Relaxed surfaces of Zr3BeB5 (P-6m2)

Miller indices refer to the conventional cell with roughly a = 3.2 Å, c = 10.6 Å. A slab's termination, or an adsorbate's site, needn't be the most stable one. Unless it was free, the lattice is the bulk crystal's, which may come from another functional.

A (10-13) slab (25 B, 5 Be and 15 Zr atoms), relaxed in r2SCAN with the first 9 atoms held:
45
Lattice="3.2437 0 0 1.6218 13.5298 0 0 0 24.5298" pbc="T T F"
B 1.622 2.815 11.895
B 3.244 7.33 11.899
Be 1.622 11.838 11.897
Zr 1.622 0.283 12.273
Zr 3.244 4.781 12.263
Zr 1.622 9.279 12.254
B 3.244 2.241 12.635
B 1.622 6.739 12.625
B 3.244 11.255 12.63
Be 3.243 1.855 7.413
B 3.244 10.849 7.739
B 1.622 6.412 7.751
Zr 1.622 12.697 7.819
Zr 1.621 3.89 7.919
Zr 3.243 8.242 7.912
B 1.622 1.26 8.094
B 3.244 5.796 8.267
B 1.622 10.237 8.262
Be 1.622 0.048 9.611
B 3.244 4.566 9.708
B 1.622 9.061 9.715
Zr 3.243 2.037 10.036
Zr 1.621 6.519 10.15
Zr 3.244 11.014 10.117
B 1.622 3.978 10.423
B 3.244 8.468 10.43
B 1.622 12.981 10.364
B 3.244 1.085 14.097
B 1.622 5.589 14.117
Be 3.244 10.1 14.153
Zr 1.622 3.043 14.378
Zr 1.622 12.077 14.418
Zr 3.244 7.538 14.466
B 1.622 0.507 14.824
B 3.243 4.983 14.817
B 1.622 9.525 14.959
B 3.244 3.763 16.239
B 3.244 12.846 16.271
Be 1.622 8.253 16.454
Zr 3.244 1.325 16.621
Zr 1.622 5.724 16.679
Zr 3.244 10.388 16.714
B 1.622 3.145 16.779
B 1.622 12.251 16.81
B 3.244 7.44 16.928

A (11-26) slab (45 B, 9 Be and 27 Zr atoms), relaxed in r2SCAN:
81
Lattice="5.6182 0 0 0 14.3781 0 0 0 24.5724" pbc="T T F"
Be 4.806 4.966 7.369
B 0.951 5.381 7.444
Zr 5.603 2.42 7.451
Zr 0.052 7.578 7.591
Zr 5.614 12.158 7.678
B 0.839 0.138 7.757
B 4.77 0.138 7.77
B 0.855 9.881 7.828
B 4.772 9.865 7.827
Be 1.867 3.948 8.414
B 3.782 3.869 8.48
Zr 2.805 1.397 8.615
Zr 2.785 6.382 8.682
B 1.856 8.733 8.721
B 3.76 8.725 8.712
B 1.848 13.423 8.747
B 3.756 13.409 8.728
Zr 2.81 11.063 8.786
B 0.944 2.779 9.708
Be 4.671 2.775 9.768
Zr 5.609 5.234 9.824
B 0.933 7.619 9.914
B 4.685 7.609 9.901
Zr 5.606 0.352 10.003
B 0.923 12.361 9.998
B 4.686 12.369 10.007
Zr 5.613 9.986 10.084
Be 1.872 1.697 11.013
B 3.733 1.686 11.018
Zr 2.788 4.109 10.976
B 1.869 6.49 11.026
B 3.742 6.493 11.031
Zr 2.808 8.882 11.141
Zr 2.798 13.648 11.129
B 1.873 11.284 11.181
B 3.732 11.274 11.177
Zr 5.603 3.024 12.186
B 0.939 5.398 12.192
B 4.668 5.389 12.181
B 0.938 0.603 12.286
Be 4.65 0.603 12.286
Zr 5.607 7.792 12.286
B 0.939 10.186 12.381
B 4.668 10.195 12.391
Zr 5.603 12.561 12.386
Zr 2.798 1.936 13.444
B 1.873 4.3 13.391
B 3.732 4.31 13.395
Zr 2.808 6.702 13.432
B 1.869 9.094 13.546
B 3.742 9.091 13.541
Zr 2.788 11.475 13.596
Be 1.872 13.887 13.559
B 3.733 13.898 13.555
Zr 5.613 5.598 14.488
Zr 5.606 0.854 14.569
B 0.923 3.223 14.574
B 4.686 3.216 14.565
B 0.933 7.965 14.658
B 4.685 7.975 14.672
Zr 5.609 10.35 14.749
Be 4.671 12.809 14.804
B 0.944 12.805 14.864
B 1.848 2.161 15.825
B 3.756 2.175 15.844
Zr 2.81 4.521 15.787
B 1.856 6.852 15.852
B 3.76 6.859 15.861
Zr 2.785 9.202 15.89
Zr 2.805 14.187 15.957
B 3.782 11.715 16.092
Be 1.867 11.636 16.159
B 0.855 5.703 16.744
B 4.772 5.719 16.746
B 0.839 1.068 16.816
B 4.77 1.068 16.802
Zr 5.614 3.427 16.895
Zr 0.052 8.006 16.982
B 0.951 10.203 17.129
Zr 5.603 13.164 17.122
Be 4.806 10.618 17.203

A (0001) slab (5 B, 1 Be and 3 Zr atoms), relaxed in r2SCAN with the first 3 atoms held:
9
Lattice="3.2437 0 0 -1.6218 2.8091 0 0 0 23.8052" pbc="T T F"
Zr 0 0 11.013
B 1.622 0.936 12.769
B 0 1.873 12.78
Zr 0 0 7.598
B 1.622 0.936 9.26
B 0 1.873 9.265
Zr 0 0 14.648
B 1.622 0.936 15.993
Be 0 1.873 16.4

A (10-12) slab (25 B, 5 Be and 15 Zr atoms), relaxed in r2SCAN with the first 18 atoms held:
45
Lattice="3.2437 0 0 0 11.9833 0 0 0 27.4099" pbc="T T F"
B 0 6.032 11.634
Zr 1.622 8.032 11.635
B 0 10.023 11.632
Be 1.622 1.602 12.462
Zr 0 3.612 12.47
B 1.622 5.603 12.466
B 0 1.163 13.29
B 0 9.154 13.291
Zr 1.622 11.135 13.282
B 1.622 4.715 14.115
Zr 0 6.715 14.117
B 1.622 8.706 14.113
Be 0 0.285 14.944
B 0 4.286 14.947
Zr 1.622 2.295 14.951
B 1.622 7.837 15.772
Zr 0 9.818 15.764
B 1.622 11.829 15.771
Be 1.622 4.351 7.41
Zr 0 6.34 7.595
B 0 3.902 8.216
Zr 1.622 1.739 8.3
B 0 11.871 8.54
B 1.622 7.349 9.213
Zr 0 9.383 9.225
B 1.622 11.365 9.167
Be 0 2.912 9.897
Zr 1.622 4.946 9.964
B 0 6.931 10.003
B 1.622 2.454 10.746
B 1.622 10.479 10.826
Zr 0 0.484 10.861
Zr 1.622 5.401 16.519
B 0 3.422 16.598
B 0 7.39 16.57
Zr 0 0.947 17.428
B 1.622 2.995 17.42
Be 1.622 10.865 17.519
B 0 6.515 18.179
B 0 10.202 18.169
Zr 1.622 8.485 18.27
B 1.622 6.04 18.841
Zr 0 4.261 19.025
B 1.622 2.172 19.128
B 0 1.956 19.563
